Relaxed crystal structures

Sn2O3 (R-3), relaxed in vdW-DF-cx:
{"group": "R-3", "cell": {"a": 5.362, "c": 20.432}, "sites": [["Sn", "6c", 0, 0, 0.108], ["Sn", "6c", 0, 0, 0.3332], ["O", "18f", 0.0007, 0.3497, 0.0552]]}

RbSnF3 (R-3), relaxed in vdW-DF-cx:
{"group": "R-3", "cell": {"a": 6.827, "c": 15.763}, "sites": [["Rb", "6c", 0, 0, 0.1241], ["Sn", "6c", 0, 0, 0.3604], ["F", "18f", 0.0247, 0.2501, 0.7246]]}

InSnCl3 (R-3), relaxed in vdW-DF-cx:
{"group": "R-3", "cell": {"a": 8.04, "c": 16.171}, "sites": [["In", "6c", 0, 0, 0.1072], ["Sn", "6c", 0, 0, 0.3517], ["Cl", "18f", 0.0127, 0.261, 0.2491]]}

TlSbO3 (R-3), relaxed in vdW-DF-cx:
{"group": "R-3", "cell": {"a": 5.372, "c": 21.228}, "sites": [["Tl", "6c", 0, 0, 0.1239], ["Sb", "6c", 0, 0, 0.3335], ["O", "18f", -0.0002, 0.3825, 0.0531]]}

InSbO3 (R-3), relaxed in vdW-DF-cx:
{"group": "R-3", "cell": {"a": 5.321, "c": 21.319}, "sites": [["In", "6c", 0, 0, 0.1202], ["Sb", "6c", 0, 0, 0.3332], ["O", "18f", 0.0008, 0.3712, 0.0523]]}

Sn2P2S6 (R-3), relaxed in vdW-DF-cx:
{"group": "R-3", "cell": {"a": 6.553, "c": 19.121}, "sites": [["Sn", "6c", 0, 0, 0.1908], ["P", "6c", 0, 0, 0.442], ["S", "18f", 0.0777, 0.3316, 0.5873]]}

Cd2P2Se6 (R-3), relaxed in vdW-DF-cx:
{"group": "R-3", "cell": {"a": 6.501, "c": 19.809}, "sites": [["Cd", "6c", 0, 0, 0.1771], ["P", "6c", 0, 0, 0.4427], ["Se", "18f", 0.0242, 0.3375, 0.5898]]}

Mg2P2Se6 (R-3), relaxed in vdW-DF-cx:
{"group": "R-3", "cell": {"a": 6.393, "c": 19.965}, "sites": [["Mg", "6c", 0, 0, 0.1688], ["P", "6c", 0, 0, 0.4441], ["Se", "18f", -0.0028, 0.3371, 0.2535]]}
